Relaxed structures from a DFT study of a free-standing (001) film of 6 cation layers cut from monoclinic (P21/c) ZrO2; with 1 HF taken up on each face per 27 Å² cell

They can include metastable forms, forms that only their symmetry keeps from distorting, and reference structures, such as a clean host or a free molecule. Many lattices were held, and may come from another functional. Learned potentials proposed many of the starting structures, and made any amorphous part.

A film (2 F, 2 H, 24 O and 12 Zr atoms), relaxed in r2SCAN+rVV10:
40
Lattice="5.1297 0 0 0 5.2336 0 0 0 29.7" pbc="T T F"
F 3.985 3.885 7.007
O 4.514 1.292 7.232
H 0.683 5.062 7.172
O 1.3 4.443 7.613
Zr 3.14 0.233 8.148
Zr 0.105 2.773 8.388
O 1.873 1.774 8.68
O 3.713 3.982 9.501
O 4.172 1.297 9.775
O 0.903 3.509 10.344
Zr 2.59 2.417 10.693
Zr 4.852 4.997 11.124
O 1.442 0.875 11.39
O 3.269 3.872 12.107
O 3.753 1.335 12.36
O 0.475 4.333 13.02
Zr 2.195 0.214 13.326
Zr 4.413 2.821 13.744
O 1.007 1.724 14.036
O 2.846 3.954 14.726
O 3.329 1.258 14.973
O 0.038 3.488 15.663
Zr 1.763 2.392 15.955
Zr 3.979 4.998 16.373
O 0.57 0.879 16.679
O 2.421 3.878 17.339
O 2.905 1.341 17.592
O 4.733 4.338 18.309
Zr 1.322 0.216 18.575
Zr 3.584 2.797 19.007
O 0.141 1.705 19.356
O 2.002 3.917 19.924
O 2.46 1.232 20.199
O 4.301 3.44 21.019
Zr 0.939 2.44 21.311
Zr 3.032 4.98 21.551
O 4.872 0.772 22.087
H 0.359 0.154 22.53
O 1.659 3.921 22.467
F 2.187 1.328 22.693

A film (2 F, 2 H, 24 O and 12 Zr atoms), relaxed in r2SCAN+rVV10:
40
Lattice="5.1297 0 0 0 5.2336 0 0 0 29.7" pbc="T T F"
F 3.979 3.905 6.981
H 0.677 5.082 7.149
O 4.509 1.312 7.206
O 1.294 4.463 7.59
Zr 3.135 0.253 8.122
Zr 0.098 2.793 8.363
O 1.867 1.795 8.653
O 3.706 4.001 9.476
O 4.166 1.315 9.748
O 0.893 3.523 10.323
Zr 2.583 2.435 10.667
Zr 4.845 5.017 11.099
O 1.438 0.888 11.359
O 3.261 3.892 12.081
O 3.747 1.355 12.331
O 0.462 4.361 13.002
Zr 2.188 0.233 13.298
Zr 4.403 2.84 13.717
O 1.006 1.754 13.999
O 2.837 3.974 14.701
O 3.324 1.276 14.94
O 0.021 3.491 15.647
Zr 1.753 2.406 15.924
Zr 3.975 5.022 16.343
O 0.577 0.874 16.629
O 2.41 3.894 17.314
O 2.9 1.361 17.557
O 4.714 4.378 18.291
Zr 1.326 0.214 18.544
Zr 3.554 2.833 18.973
O 0.153 1.749 19.288
O 2.018 3.963 19.912
O 2.465 1.257 20.152
O 4.294 3.45 20.989
Zr 0.85 2.309 21.259
Zr 3.149 5.068 21.492
O 4.86 0.79 21.906
O 1.629 3.935 22.53
F 2.201 1.332 22.661
H 0.956 4.617 22.719

A film (2 F, 2 H, 24 O and 12 Zr atoms), relaxed in r2SCAN+rVV10:
40
Lattice="5.1297 0 0 0 5.2336 0 0 0 30.3" pbc="T T F"
F 3.964 3.903 6.984
O 4.494 1.311 7.207
H 0.661 5.083 7.153
O 1.278 4.463 7.594
Zr 3.12 0.252 8.124
Zr 0.083 2.791 8.365
O 1.853 1.795 8.654
O 3.691 4 9.478
O 4.152 1.313 9.749
O 0.878 3.52 10.326
Zr 2.569 2.433 10.667
Zr 4.83 5.015 11.1
O 1.425 0.884 11.358
O 3.246 3.889 12.084
O 3.733 1.353 12.331
O 0.447 4.361 13.003
Zr 2.175 0.231 13.299
Zr 4.39 2.837 13.718
O 0.995 1.754 13.996
O 2.823 3.974 14.705
O 3.311 1.276 14.942
O 0.009 3.486 15.644
Zr 1.74 2.402 15.925
Zr 3.964 5.019 16.341
O 0.57 0.866 16.62
O 2.397 3.889 17.324
O 2.887 1.357 17.564
O 4.709 4.368 18.272
Zr 1.315 0.21 18.542
Zr 3.541 2.842 18.977
O 0.134 1.736 19.265
O 1.998 3.975 19.938
O 2.446 1.268 20.171
O 4.347 3.497 20.93
Zr 0.83 2.286 21.233
Zr 3.144 5.057 21.504
O 4.785 0.847 21.887
O 1.867 3.689 22.571
F 2.111 1.177 22.731
H 2.193 3.171 23.316
